Relaxed point defects in Y3ZrO6 (R-3)

Each is one defect in a periodic cell, named by the atoms that it adds and removes. Nearby atoms may have rearranged, and its site needn't be the most stable one. Unless it was free, the lattice is the bulk crystal's, which may come from another functional.

One O vacancy (O47Y24Zr8), relaxed in r2SCAN:
79
Lattice="0 0 -11.1702 -9.477 5.4716 -3.7234 0 10.9432 3.7234" pbc="T T T"
O -8.469 6.719 -13.5
Zr -9.463 11.047 -12.761
Y -7.142 5.139 -12.471
O -8.721 9.135 -12.107
Zr -9.466 16.321 -11.069
O -1.136 4.039 -10.316
O -7.573 5.242 -10.3
O -5.992 11.989 -10.285
O -4.14 6.716 -10.078
O -6.389 8.517 -10.059
O -3.657 9.545 -10.042
Y -3.301 4.648 -9.902
Y -8.635 8.941 -9.901
Y -8.129 12.641 -9.82
O -8.883 14.834 -9.71
O -3.138 2.537 -8.954
Zr -9.443 5.506 -9.008
Y -0.905 2.206 -8.909
O -5.319 4.322 -8.895
Y -6.097 6.511 -8.81
Y -2.609 7.934 -8.738
Y -5.548 10.249 -8.734
O -7.818 10.632 -8.56
O -2.035 5.778 -8.376
O -8.286 7.165 -8.365
O -3.99 11.855 -8.273
O -6.608 13.874 -8.286
Zr -4.726 2.819 -7.556
Zr -9.467 10.855 -7.345
O -6.005 6.525 -6.571
O -2.695 7.905 -6.507
O -5.502 10.004 -6.52
O -3.685 4.086 -6.299
Y -2.121 5.74 -6.153
Y -8.129 7.168 -6.096
Y -3.838 11.486 -6.088
Y -7.068 13.995 -6.121
O -8.883 9.351 -5.993
O -1.603 11.144 -5.99
O -8.466 12.162 -6.024
Zr -4.744 8.111 -5.858
O -5.729 12.425 -5.135
Y -2.65 2.491 -4.996
Y -5.565 4.781 -5.011
Y -1.435 9.051 -4.977
Y -7.124 10.596 -5.044
O -1.079 4.132 -4.859
O -7.828 5.159 -4.845
O -0.6 6.97 -4.807
O -8.684 14.553 -4.651
O -3.999 6.392 -4.551
O -6.605 8.402 -4.563
O -3.596 9.668 -4.583
O -7.612 10.747 -2.881
O -2.715 2.425 -2.772
O -5.524 4.546 -2.791
O -1.132 9.436 -2.809
O -4.149 12.19 -2.609
O -6.384 13.988 -2.621
Y -3.85 6.025 -2.37
Y -7.082 8.549 -2.404
Y -3.272 10.13 -2.441
Y -8.655 14.367 -2.444
O -1.61 5.662 -2.259
O -3.137 8 -1.471
O -5.323 9.797 -1.459
O -5.748 6.968 -1.415
Y -0.894 7.625 -1.353
Y -6.091 11.987 -1.357
Y -1.448 3.571 -1.288
O -0.6 1.493 -1.107
O -3.612 4.199 -0.878
O -1.984 11.301 -0.938
O -8.223 12.645 -0.887
Zr -4.739 8.292 -0.117
O -0.753 7.285 0.836
Y -2.133 11.217 1.302
Zr -4.761 13.594 1.601
O -1.08 9.61 2.583
